Relaxed structures from a DFT study of interstitial H in amorphous In-Ga oxide (In:Ga = 2:1)

They can include metastable forms and reference structures, such as a clean host or a free molecule. Learned potentials proposed many of the starting structures, and made any amorphous part.

A periodic cell (Ga24HIn48O108, charge +1), relaxed in HSE06:
181
Lattice="13.109 0 0 0 13.109 0 0 0 13.109" pbc="T T T"
O 5.744 6.742 0.031
In 10.456 1.102 0.086
O 8.418 8.578 0.099
O 5.968 0.699 0.173
O 1.523 9.67 0.315
In 3.654 10.167 0.274
In 7.791 6.609 0.358
O 1.12 4.71 0.488
In 0.228 11.333 0.482
In 3.719 0.969 0.634
O 8.833 12.722 0.565
O 4.274 3.069 0.746
O 1.624 1.614 0.827
O 8.789 2.21 0.752
O 7.171 4.314 0.805
O 10.887 4.575 0.885
Ga 10.417 9.233 0.851
O 11.366 7.591 1.019
O 3.371 12.058 0.993
In 7.085 9.893 1.167
In 0.56 7.468 1.423
In 12.745 3.99 1.628
In 9.109 3.992 1.75
In 2.797 4.55 1.655
O 4.965 9.412 1.715
O 11.861 10.268 1.658
Ga 5.753 3.697 1.849
In 7.431 0.527 1.899
In 4.787 7.266 1.869
O 9.152 10.219 1.895
O 2.598 6.793 1.976
In 10.359 11.977 2.039
O 11.354 0.733 2.139
O 6.443 11.734 2.066
O 8.998 6.059 2.227
O 6.853 7.627 2.296
O 0.843 12.272 2.255
O 4.651 5.08 2.436
In 0.379 1.23 2.511
O 12.677 5.914 2.608
Ga 10.831 6.631 2.61
Ga 2.641 12.325 2.665
O 3.578 0.829 2.886
O 6.316 2.221 2.922
O 1.65 3.433 3.003
O 0.783 8.621 3.099
O 12.125 3.003 3.329
O 8.867 0.15 3.442
O 10.292 8.31 3.392
Ga 7.664 6.543 3.505
O 9.237 3.214 3.603
In 12.496 9.986 3.709
In 5.446 10.849 3.667
O 6.687 4.973 3.819
Ga 9.358 9.891 3.811
O 3.332 11.054 3.775
In 10.478 1.627 3.897
In 2.225 7.39 3.962
O 10.757 11.141 4.024
O 4.292 7.125 4.221
O 7.62 10.492 4.24
O 10.768 5.878 4.363
O 0.999 1.031 4.461
In 4.885 1.284 4.454
Ga 4.882 5.332 4.465
In 12.501 4.76 4.576
Ga 2.099 2.663 4.664
In 7.553 3.252 4.696
O 3.76 3.942 4.916
O 0.602 11.312 4.887
O 5.821 12.596 4.962
O 7.865 7.219 5.181
O 1.07 6.23 5.255
Ga 2.287 10.67 5.252
In 7.978 12.484 5.259
In 10.297 7.565 5.425
O 11.508 0.992 5.588
O 2.39 8.83 5.56
O 12.066 8.861 5.581
O 5.253 9.722 5.556
O 9.411 9.432 5.742
Ga 0.03 12.972 5.689
O 3.293 1.673 5.842
O 0.878 3.606 5.78
O 8.691 1.523 5.918
O 6.033 2.43 5.871
In 7.357 9.366 6.05
O 11.392 3.978 6.273
O 5.349 5.857 6.266
O 7.988 4.494 6.374
In 4.467 7.901 6.377
In 0.634 8.075 6.549
In 11.005 10.516 6.635
O 9.559 12.062 6.634
Ga 7.145 6.182 6.693
O 2.986 11.585 6.668
Ga 1.292 5.077 6.856
Ga 10.097 0.655 6.96
In 4.252 3.358 6.954
O 7.135 11.291 7.034
In 5.08 11.501 6.993
In 12.556 2.519 7.085
O 12.307 12.006 7.126
O 0.784 0.879 7.208
O 9.643 6.831 7.215
In 9.844 4.706 7.324
O 6.545 8.017 7.381
In 7.455 2.369 7.547
In 2.803 0.433 7.576
O 2.934 4.928 7.649
O 0.178 6.374 7.61
O 0.72 9.633 7.853
O 4.862 0.267 8.004
O 3.205 7.759 8.048
O 11.177 1.391 8.294
O 10.806 9.314 8.348
O 8.493 0.68 8.436
O 5.772 3.279 8.472
O 0.442 3.861 8.486
O 4.542 10.271 8.63
O 3.166 2.248 8.716
O 8.863 3.427 8.733
O 7.205 5.969 8.655
In 2.534 10.042 8.716
Ga 10.302 7.581 8.797
In 7.931 11.829 8.893
In 12.974 12.937 8.918
Ga 3.086 6.2 8.999
O 10.644 5.535 9.138
Ga 7.025 7.897 9.2
O 2.027 12.198 9.252
Ga 1.622 2.841 9.492
Ga 6.096 4.754 9.509
In 12.748 5.663 9.461
In 12.557 9.535 9.522
O 7.436 9.819 9.534
In 4.985 1.014 9.945
In 9.653 1.815 9.878
O 11.851 7.607 10.046
O 8.811 7.651 9.955
O 0.514 1.474 10.055
O 4.503 5.56 10.105
O 12.072 11.463 10.058
O 1.64 6.114 10.166
O 6.275 12.386 10.219
In 8.96 5.329 10.335
O 1.346 9.464 10.409
O 5.732 8.051 10.527
In 5.505 10.275 10.498
O 9.136 11.524 10.781
O 7.115 4.755 11.046
Ga 2.528 12.297 11.066
O 10.852 0.746 11.162
O 8.02 1.306 11.187
O 1.932 3.479 11.228
O 5.542 2.564 11.266
O 9.733 3.489 11.334
In 8.673 9.444 11.281
Ga 10.868 11.999 11.296
O 3.728 10.936 11.43
O 3.459 0.767 11.484
O 12.381 5.18 11.504
Ga 4.675 6.92 11.665
In 3.961 3.715 11.765
Ga 1.456 5.42 11.921
Ga 1.744 8.579 11.898
In 11.338 7.161 12.043
In 7.5 12.563 11.989
In 0.737 1.543 12.095
O 10.702 9.313 12.088
O 1.001 12.515 12.058
In 7.604 3.041 12.152
O 9.482 6.132 12.212
O 3.522 8.283 12.221
Ga 11.199 3.999 12.26
O 6.819 10.558 12.271
O 3.344 5.543 12.466
O 0.623 7.213 12.474
H 5.872 1.41 12.614
O 12.146 2.507 12.972
O 11.408 12.158 13.064

A periodic cell (Ga24HIn48O108, charge +1), relaxed in r2SCAN:
181
Lattice="13.109 0 0 0 13.109 0 0 0 13.109" pbc="T T T"
In 7.774 6.353 0.005
O 8.318 8.381 0.026
O 11.41 12.189 0.005
In 10.547 1.155 0.104
O 5.723 6.754 0.079
O 6.291 0.935 0.172
O 1.583 9.83 0.226
In 3.689 10.234 0.213
In 0.274 11.415 0.444
O 8.764 12.583 0.427
In 4.236 0.913 0.567
O 1.023 5.031 0.573
H 8.79 11.629 0.633
O 4.235 3.059 0.739
O 8.806 2.056 0.812
O 7.127 4.205 0.797
Ga 10.521 9.201 0.929
O 3.452 12.16 0.935
O 1.089 2.121 1.006
O 11.398 7.531 0.992
O 10.849 4.648 1.079
In 7.02 9.682 1.161
In 0.565 7.214 1.401
In 12.78 3.814 1.545
In 2.752 4.572 1.669
O 4.856 9.441 1.723
O 11.937 10.28 1.688
In 9.034 3.92 1.758
O 9.192 10.282 1.766
In 7.435 0.49 1.923
Ga 5.706 3.686 1.879
In 4.781 7.292 1.906
O 2.654 6.808 1.978
O 6.466 11.66 1.999
O 8.839 6.053 2.077
O 11.315 0.751 2.179
In 10.549 11.952 2.195
O 0.905 12.345 2.219
O 4.633 5.087 2.427
Ga 10.765 6.422 2.458
O 6.751 7.896 2.511
O 12.654 5.813 2.647
Ga 2.704 12.443 2.608
In 0.287 1.204 2.687
O 3.657 0.929 2.8
O 6.307 2.238 2.956
O 0.796 8.541 2.989
O 1.631 3.635 3.151
O 10.201 8.246 3.252
O 8.912 0.057 3.403
O 12.108 2.938 3.36
Ga 7.648 6.616 3.44
O 9.207 3.224 3.624
In 5.454 10.797 3.622
In 12.547 9.854 3.725
O 6.681 5.021 3.763
Ga 9.329 9.819 3.768
O 3.345 11.171 3.764
In 10.424 1.65 4.01
In 2.231 7.396 3.955
O 10.786 11.016 4.09
O 7.633 10.465 4.212
O 10.668 5.775 4.268
O 4.3 7.114 4.285
Ga 4.891 5.329 4.447
O 1.112 0.996 4.541
In 4.885 1.286 4.476
In 12.539 4.731 4.511
Ga 2.151 2.711 4.697
In 7.5 3.3 4.664
O 3.839 3.882 4.865
O 0.575 11.29 4.879
O 5.834 12.572 4.928
O 7.835 7.158 5.188
Ga 2.295 10.716 5.22
O 1.119 6.224 5.275
In 10.282 7.48 5.333
In 7.993 12.427 5.255
O 2.394 8.877 5.507
O 5.254 9.698 5.536
O 11.561 0.916 5.603
O 12.086 8.752 5.564
O 9.414 9.35 5.697
O 0.888 3.584 5.813
Ga 0.068 12.925 5.755
O 8.801 1.47 5.859
O 3.328 1.708 5.895
O 6.085 2.389 5.876
In 7.353 9.268 6.022
O 11.373 3.893 6.171
O 5.33 5.705 6.302
O 7.999 4.449 6.385
In 4.444 7.891 6.39
In 0.712 8.038 6.589
In 11.028 10.455 6.569
O 9.575 11.988 6.634
Ga 7.112 6.101 6.743
O 2.955 11.593 6.693
In 4.35 3.446 6.937
Ga 1.285 5.062 6.869
Ga 10.136 0.573 6.993
O 7.146 11.219 7.001
In 5.089 11.496 6.957
In 12.565 2.496 7.076
O 9.629 6.823 7.189
O 12.298 11.968 7.184
O 0.793 0.857 7.259
In 9.895 4.703 7.26
O 6.519 7.913 7.397
In 7.529 2.346 7.5
In 2.831 0.482 7.606
O 0.11 6.33 7.582
O 2.923 4.881 7.67
O 0.699 9.687 7.787
O 4.907 0.287 7.933
O 3.083 7.7 7.964
O 11.204 1.357 8.325
O 8.551 0.633 8.383
O 10.729 9.355 8.35
O 5.842 3.215 8.462
O 0.429 3.841 8.494
O 4.53 10.186 8.552
O 8.916 3.417 8.717
O 7.152 5.835 8.745
In 2.499 10.183 8.686
O 3.193 2.261 8.82
Ga 10.282 7.584 8.771
In 7.977 11.754 8.851
Ga 3.087 6.182 8.996
In 12.936 12.965 8.975
O 10.659 5.501 9.096
Ga 7.012 7.788 9.23
O 2.06 12.292 9.304
Ga 1.603 2.837 9.516
In 12.732 5.638 9.46
In 12.537 9.575 9.456
O 7.422 9.748 9.508
Ga 6.045 4.589 9.749
In 5.139 1.18 9.825
In 9.634 1.803 9.899
O 8.811 7.579 9.97
O 11.855 7.634 9.962
O 0.479 1.495 10.101
O 4.471 5.568 10.133
O 1.625 6.103 10.145
O 6.229 12.333 10.098
In 8.93 5.198 10.212
O 12.116 11.467 10.177
O 1.335 9.506 10.344
In 5.478 10.223 10.438
O 5.73 8.01 10.555
O 9.085 11.49 10.792
O 7.8 1.322 10.945
O 5.531 2.962 10.988
Ga 2.622 12.487 11.098
O 10.77 0.683 11.185
O 1.797 3.495 11.299
O 7.167 4.927 11.282
In 8.611 9.409 11.298
Ga 10.806 11.938 11.344
O 9.589 3.413 11.406
O 3.748 11.035 11.381
O 3.692 0.899 11.507
O 12.379 5.233 11.528
Ga 4.63 6.896 11.696
In 3.824 3.668 11.798
Ga 1.384 5.487 11.913
Ga 1.748 8.682 11.866
In 7.295 12.61 11.903
In 11.431 7.271 11.977
O 9.725 5.965 12.11
O 10.67 9.355 12.143
In 0.598 1.706 12.155
In 7.41 2.853 12.237
O 3.524 8.328 12.168
O 1.135 12.746 12.162
Ga 10.938 4.3 12.308
O 6.77 10.535 12.279
O 0.599 7.341 12.409
O 3.287 5.546 12.493
O 11.934 2.709 12.845

A periodic cell (Ga24HIn48O108, charge +1), relaxed in HSE06:
181
Lattice="13.109 0 0 0 13.109 0 0 0 13.109" pbc="T T T"
In 7.761 6.358 0.017
In 10.549 1.147 0.1
O 5.706 6.706 0.078
O 6.298 0.917 0.191
O 1.58 9.863 0.21
In 3.679 10.229 0.213
O 8.765 12.57 0.45
In 0.287 11.448 0.453
In 4.253 0.9 0.55
O 1.033 5.004 0.574
O 4.229 3.04 0.724
H 8.783 11.62 0.657
O 8.819 2.054 0.798
O 7.128 4.184 0.791
Ga 10.576 9.225 0.942
O 3.481 12.155 0.931
O 1.038 2.128 0.995
O 10.827 4.623 1.048
O 11.393 7.53 1.005
In 6.996 9.679 1.151
In 0.56 7.168 1.415
In 12.751 3.807 1.515
In 2.745 4.549 1.688
O 4.852 9.416 1.691
O 11.965 10.308 1.698
In 9.028 3.909 1.753
O 9.217 10.27 1.761
In 7.44 0.479 1.929
Ga 5.699 3.663 1.864
In 4.772 7.273 1.897
O 2.645 6.779 1.996
O 6.484 11.633 2.026
O 8.836 6.038 2.089
O 11.325 0.737 2.179
In 10.549 11.952 2.2
O 0.941 12.378 2.208
O 4.627 5.054 2.433
Ga 10.749 6.436 2.474
O 6.736 7.872 2.495
O 12.63 5.774 2.627
Ga 2.737 12.439 2.601
In 0.301 1.22 2.69
O 3.697 0.911 2.8
O 6.312 2.238 2.955
O 0.767 8.505 2.988
O 1.658 3.586 3.152
O 12.103 2.942 3.34
O 10.187 8.239 3.265
O 8.91 0.063 3.405
Ga 7.641 6.621 3.446
O 9.191 3.201 3.612
In 5.472 10.804 3.648
In 12.567 9.862 3.732
O 6.674 5.032 3.784
Ga 9.335 9.821 3.768
O 3.366 11.162 3.759
In 10.427 1.646 3.99
In 2.223 7.396 3.959
O 10.797 11.004 4.071
O 7.646 10.468 4.232
O 10.688 5.797 4.28
O 4.28 7.112 4.271
O 1.095 1.009 4.547
In 4.906 1.279 4.476
In 12.52 4.717 4.504
Ga 4.888 5.337 4.458
Ga 2.152 2.711 4.717
In 7.502 3.322 4.668
O 3.824 3.917 4.92
O 0.593 11.3 4.862
O 5.854 12.577 4.934
O 7.852 7.175 5.186
Ga 2.308 10.718 5.216
O 1.099 6.231 5.268
In 10.282 7.494 5.338
In 7.997 12.435 5.257
O 2.374 8.878 5.496
O 11.551 0.932 5.592
O 12.085 8.772 5.56
O 5.27 9.695 5.553
O 9.421 9.359 5.702
Ga 0.059 12.936 5.743
O 0.88 3.596 5.813
O 8.784 1.476 5.87
O 3.339 1.699 5.881
O 6.089 2.403 5.866
In 7.37 9.292 6.041
O 11.386 3.915 6.195
O 5.346 5.778 6.292
O 8.008 4.47 6.381
In 4.468 7.877 6.381
In 0.696 8.052 6.575
In 11.019 10.466 6.574
O 9.585 12.007 6.597
Ga 7.129 6.124 6.741
O 2.978 11.599 6.676
In 4.329 3.42 6.95
Ga 1.292 5.077 6.855
Ga 10.126 0.588 6.98
O 7.149 11.235 7.024
In 5.093 11.489 6.984
In 12.563 2.505 7.084
O 9.664 6.821 7.186
O 12.308 11.965 7.164
O 0.789 0.861 7.253
In 9.896 4.709 7.266
O 6.559 7.937 7.406
In 7.526 2.356 7.495
In 2.823 0.468 7.591
O 0.161 6.353 7.607
O 2.922 4.878 7.671
O 0.722 9.669 7.805
O 4.886 0.277 7.95
O 3.134 7.699 7.964
O 11.198 1.355 8.31
O 10.767 9.343 8.334
O 8.539 0.634 8.387
O 5.839 3.239 8.439
O 0.417 3.84 8.504
O 4.52 10.219 8.585
O 8.918 3.413 8.699
O 7.16 5.85 8.748
In 2.502 10.166 8.71
O 3.175 2.246 8.797
Ga 10.286 7.589 8.775
In 7.939 11.781 8.886
Ga 3.085 6.182 8.991
In 12.938 12.959 8.956
O 10.655 5.509 9.103
Ga 7.012 7.806 9.239
O 2.053 12.278 9.299
Ga 1.594 2.831 9.511
In 12.732 5.647 9.462
In 12.546 9.568 9.455
O 7.412 9.773 9.535
Ga 6.042 4.6 9.729
In 5.094 1.163 9.833
In 9.628 1.805 9.891
O 8.811 7.606 9.96
O 11.848 7.639 9.981
O 0.482 1.48 10.094
O 4.476 5.581 10.128
O 1.625 6.087 10.148
O 6.224 12.36 10.123
In 8.923 5.211 10.209
O 12.107 11.467 10.151
O 1.329 9.484 10.35
In 5.478 10.236 10.458
O 5.728 8.025 10.561
O 9.091 11.484 10.798
O 7.834 1.315 10.98
O 5.512 2.939 10.971
Ga 2.612 12.47 11.095
O 10.755 0.69 11.182
O 1.816 3.474 11.291
O 7.164 4.894 11.258
In 8.601 9.418 11.31
Ga 10.81 11.954 11.326
O 9.588 3.429 11.369
O 3.738 11.02 11.385
O 3.695 0.865 11.502
O 12.362 5.244 11.529
Ga 4.627 6.904 11.693
In 3.834 3.679 11.799
Ga 1.396 5.489 11.919
Ga 1.736 8.68 11.884
In 7.304 12.62 11.92
In 11.408 7.259 11.989
In 0.595 1.711 12.142
O 9.694 5.973 12.11
In 7.418 2.862 12.217
O 3.509 8.319 12.176
O 10.646 9.32 12.166
O 1.138 12.762 12.165
Ga 10.928 4.29 12.287
O 6.76 10.57 12.287
O 0.601 7.332 12.436
O 3.284 5.539 12.479
O 11.922 2.697 12.813
O 8.226 8.382 13.1
O 11.416 12.186 13.098

A periodic cell (Ga24HIn48O108, charge +1), relaxed in r2SCAN:
181
Lattice="13.109 0 0 0 13.109 0 0 0 13.109" pbc="T T T"
In 10.522 1.161 0.07
O 6.35 0.71 0.308
O 1.716 9.882 0.327
In 3.851 10.272 0.532
In 0.363 11.455 0.483
O 8.937 12.777 0.541
In 4.314 0.857 0.604
O 0.981 4.858 0.567
O 8.823 2.317 0.66
O 4.199 2.999 0.741
O 7.067 4.306 0.738
O 10.742 4.655 0.94
Ga 10.561 9.222 0.853
O 11.35 7.528 0.998
O 3.313 12.226 1.002
O 1.068 2.167 1.115
In 4.059 6.814 1.07
In 7.217 9.512 1.059
In 12.579 3.805 1.493
In 0.423 7.177 1.504
O 11.918 10.317 1.623
O 5.657 10.766 1.664
In 2.524 4.133 1.817
In 8.976 4.087 1.782
O 9.17 10.155 1.762
In 7.694 0.937 1.874
Ga 5.65 3.808 1.854
In 10.379 11.97 1.987
O 8.777 6.178 2.114
O 2.286 6.455 2.129
O 11.232 0.761 2.181
O 3.958 8.662 2.162
O 4.391 5.058 2.349
O 0.824 12.392 2.31
O 6.551 8.104 2.481
H 4.901 8.575 2.478
O 12.469 5.754 2.618
Ga 10.673 6.528 2.568
Ga 2.622 12.561 2.69
O 3.612 1.023 2.829
In 0.169 1.25 2.784
O 6.257 2.355 2.896
O 0.739 8.6 3.014
O 11.945 2.957 3.339
Ga 7.415 6.772 3.336
O 10.253 8.283 3.316
O 8.805 0.08 3.403
O 1.389 3.542 3.38
O 8.984 3.049 3.487
O 6.532 5.102 3.571
Ga 9.326 9.88 3.74
In 12.521 9.998 3.678
In 5.438 10.865 3.717
In 2.409 7.657 3.829
O 3.317 11.268 3.803
O 10.727 11.12 3.98
In 10.355 1.632 4.056
O 7.605 10.564 4.14
Ga 4.77 5.301 4.445
O 10.641 5.78 4.371
In 4.863 1.391 4.462
In 12.58 4.7 4.483
O 1.133 0.971 4.59
In 7.365 3.475 4.602
O 4.213 7.037 4.649
O 3.866 3.71 4.732
O 5.843 12.659 4.837
Ga 2.132 2.631 4.851
O 0.56 11.314 4.953
O 7.724 7.195 5.111
O 1.15 6.352 5.155
In 10.245 7.547 5.338
Ga 2.304 10.832 5.286
In 7.99 12.488 5.277
O 12.038 8.854 5.546
O 2.413 8.989 5.543
O 11.598 0.891 5.589
O 5.226 9.798 5.567
O 9.362 9.424 5.67
Ga 0.089 12.948 5.822
O 8.919 1.409 5.86
O 6.161 2.356 5.857
O 0.947 3.631 5.939
O 3.372 1.688 6.014
In 7.304 9.295 5.961
O 11.421 3.821 6.114
O 5.459 5.283 6.246
O 8.089 4.485 6.277
In 0.667 8.129 6.486
In 4.344 8.083 6.483
In 11.032 10.472 6.612
Ga 1.415 5.254 6.682
Ga 7.081 6.075 6.674
O 2.985 11.68 6.76
O 9.559 11.965 6.781
O 7.129 11.275 6.947
Ga 10.253 0.539 6.989
In 4.401 3.438 6.985
In 5.096 11.593 7.041
In 9.975 4.773 7.111
In 12.622 2.553 7.186
O 9.554 6.884 7.161
O 12.278 12.008 7.238
O 0.836 0.87 7.322
O 6.427 7.892 7.305
In 7.621 2.388 7.418
O 2.986 5.011 7.579
O 0.238 6.399 7.562
In 2.893 0.544 7.791
O 0.74 9.689 7.831
O 4.973 0.33 8.098
O 3.113 7.814 8.113
O 11.244 1.357 8.344
O 8.527 0.681 8.386
O 10.798 9.346 8.366
O 5.947 3.176 8.491
O 9.017 3.469 8.601
O 0.36 3.837 8.64
O 4.581 10.238 8.594
O 7.16 5.861 8.666
Ga 10.336 7.582 8.735
O 3.182 2.421 8.808
In 2.545 10.143 8.754
In 8.103 11.748 8.779
O 10.736 5.574 8.961
Ga 3.053 6.207 8.993
In 13.009 12.963 9.022
Ga 7.072 7.84 9.106
In 12.798 5.677 9.429
O 7.526 9.75 9.383
O 2.167 12.259 9.409
In 12.613 9.551 9.512
Ga 1.597 2.87 9.575
Ga 6.066 4.607 9.698
In 9.63 1.809 9.831
O 8.838 7.569 9.901
In 5.506 1.144 9.977
In 8.985 5.218 10.044
O 11.905 7.631 9.973
O 4.509 5.632 10.078
O 0.543 1.469 10.165
O 1.662 6.066 10.196
O 12.229 11.453 10.207
O 6.435 12.271 10.174
O 5.783 8.118 10.418
O 1.425 9.433 10.425
In 5.587 10.307 10.465
O 9.199 11.481 10.746
O 7.67 1.355 10.927
O 5.568 3.077 11.026
O 10.705 0.684 11.144
O 7.247 4.997 11.176
In 8.72 9.401 11.199
Ga 2.783 12.444 11.198
O 9.594 3.423 11.26
Ga 10.898 11.952 11.334
O 1.829 3.474 11.368
O 3.894 0.848 11.524
O 12.404 5.247 11.512
Ga 4.763 6.985 11.451
O 3.887 10.968 11.584
In 3.834 3.66 11.84
Ga 1.361 5.475 11.974
O 9.772 5.943 11.965
In 11.473 7.249 11.981
Ga 1.841 8.718 12.009
In 7.55 12.547 12.017
In 7.493 2.999 12.143
O 10.755 9.359 12.083
In 0.656 1.699 12.226
Ga 10.928 4.285 12.204
O 6.997 10.45 12.228
O 1.271 12.78 12.218
O 3.613 8.224 12.361
O 3.304 5.576 12.505
O 0.663 7.342 12.507
O 11.931 2.688 12.783
In 7.817 6.312 12.942
O 5.78 6.762 12.987
O 8.468 8.266 13.013
O 11.557 12.253 13.053

A periodic cell (Ga24HIn48O108, charge +1), relaxed in HSE06:
181
Lattice="13.109 0 0 0 13.109 0 0 0 13.109" pbc="T T T"
In 10.505 1.173 0.077
O 1.74 9.879 0.276
O 6.381 0.573 0.364
In 0.433 11.484 0.486
O 0.766 4.922 0.604
In 3.855 10.265 0.556
O 9.004 12.78 0.57
In 4.372 0.746 0.651
O 8.786 2.314 0.658
O 4.257 2.851 0.717
O 7.046 4.304 0.734
O 10.673 4.608 0.901
Ga 10.636 9.246 0.885
O 1.029 2.204 1.004
In 3.993 6.712 1
O 11.315 7.515 1.024
O 3.279 12.19 1.016
In 7.25 9.563 1.09
In 12.468 3.767 1.494
In 0.367 7.06 1.491
O 11.973 10.356 1.627
In 2.474 4.13 1.657
O 5.665 10.774 1.715
Ga 5.606 3.727 1.801
In 8.926 4.09 1.775
O 9.223 10.171 1.755
In 7.72 0.911 1.881
O 4.025 8.606 1.939
In 10.471 11.992 1.979
O 2.254 6.41 2.125
O 11.286 0.802 2.175
O 8.771 6.171 2.159
O 4.375 4.969 2.34
H 4.948 8.543 2.298
O 0.865 12.452 2.293
O 6.595 8.149 2.485
Ga 10.623 6.567 2.631
O 12.365 5.723 2.663
Ga 2.651 12.516 2.736
In 0.291 1.329 2.767
O 3.725 0.916 2.86
O 6.304 2.366 2.901
O 0.666 8.523 2.981
O 1.56 3.323 3.269
O 10.264 8.322 3.349
O 8.831 0.12 3.426
O 12.01 2.973 3.382
Ga 7.415 6.81 3.359
O 9.057 3.118 3.516
O 6.52 5.164 3.645
Ga 9.348 9.929 3.739
In 12.533 9.972 3.693
In 5.447 10.818 3.76
O 3.326 11.186 3.808
In 2.269 7.56 3.854
In 10.389 1.635 4.022
O 10.765 11.144 3.956
O 7.633 10.601 4.149
Ga 4.756 5.361 4.408
In 4.922 1.345 4.492
In 12.476 4.747 4.538
O 10.591 5.838 4.453
O 4.151 7.086 4.481
O 1.149 0.946 4.601
In 7.396 3.51 4.573
Ga 2.162 2.627 4.86
O 3.825 3.864 4.918
O 0.594 11.291 4.925
O 5.87 12.632 4.854
O 7.766 7.277 5.113
O 1.037 6.296 5.178
Ga 2.321 10.763 5.305
In 7.996 12.512 5.29
In 10.209 7.61 5.379
O 2.356 8.921 5.533
O 11.593 0.905 5.584
O 12.033 8.876 5.566
O 5.235 9.733 5.6
O 9.383 9.499 5.685
O 6.156 2.437 5.82
Ga 0.106 12.942 5.784
O 8.886 1.424 5.866
O 0.913 3.62 5.883
O 3.41 1.685 5.98
In 7.327 9.351 5.97
O 11.404 3.856 6.167
O 8.031 4.546 6.273
O 5.369 5.691 6.286
In 4.445 7.853 6.427
In 0.638 8.139 6.508
In 11.038 10.502 6.639
Ga 1.359 5.207 6.721
Ga 7.117 6.169 6.694
O 3.027 11.662 6.743
O 9.568 12.003 6.84
Ga 10.231 0.592 6.965
In 4.336 3.501 6.991
O 7.136 11.309 6.957
In 9.927 4.795 7.11
In 5.106 11.551 7.09
In 12.607 2.525 7.156
O 9.535 6.905 7.186
O 12.329 12 7.201
O 0.856 0.867 7.304
O 6.536 7.981 7.343
In 7.569 2.429 7.412
O 2.942 5.039 7.615
O 0.296 6.44 7.625
In 2.923 0.537 7.761
O 0.781 9.681 7.858
O 4.986 0.328 8.129
O 3.227 7.827 8.119
O 11.202 1.39 8.314
O 10.868 9.324 8.345
O 8.445 0.734 8.409
O 5.899 3.325 8.399
O 8.973 3.496 8.581
O 0.352 3.856 8.572
O 7.171 5.918 8.699
O 4.597 10.312 8.699
O 3.124 2.418 8.757
Ga 10.358 7.588 8.751
In 2.591 10.069 8.765
In 8.131 11.785 8.783
O 10.724 5.586 8.955
Ga 3.018 6.242 9.022
In 13.099 12.896 8.977
Ga 7.155 7.916 9.111
In 12.783 5.673 9.438
O 7.6 9.816 9.409
O 2.198 12.245 9.401
Ga 1.541 2.845 9.527
In 12.642 9.535 9.524
Ga 6.028 4.664 9.691
In 9.615 1.833 9.802
O 8.88 7.614 9.919
In 5.549 1.094 10.011
In 8.961 5.253 10.029
O 11.909 7.631 10
O 0.472 1.451 10.107
O 4.492 5.707 10.115
O 1.649 6.022 10.24
O 12.228 11.451 10.168
O 6.49 12.284 10.2
O 1.44 9.413 10.425
O 5.907 8.208 10.454
In 5.648 10.362 10.51
O 9.24 11.501 10.772
O 7.647 1.367 10.972
O 5.548 3.081 10.95
O 10.654 0.717 11.148
O 9.554 3.44 11.22
O 7.23 5.003 11.166
In 8.739 9.431 11.238
Ga 2.814 12.424 11.191
O 1.772 3.403 11.329
Ga 10.939 12.006 11.316
Ga 4.861 7.07 11.376
O 3.93 0.839 11.532
O 12.362 5.216 11.478
O 3.934 10.961 11.633
In 3.782 3.429 11.83
Ga 1.3 5.377 11.992
O 9.739 5.946 11.96
In 11.443 7.234 11.997
Ga 1.801 8.658 12.005
In 7.621 12.559 12.037
In 7.496 3.044 12.114
O 10.744 9.323 12.122
In 0.574 1.661 12.165
Ga 10.887 4.276 12.177
O 1.296 12.785 12.181
O 3.522 8.012 12.257
O 7.042 10.503 12.264
O 0.601 7.322 12.51
O 11.884 2.68 12.748
O 3.132 5.201 12.756
In 7.775 6.318 12.926
O 5.718 6.658 12.944
O 8.363 8.261 12.985
O 11.631 12.29 13.023
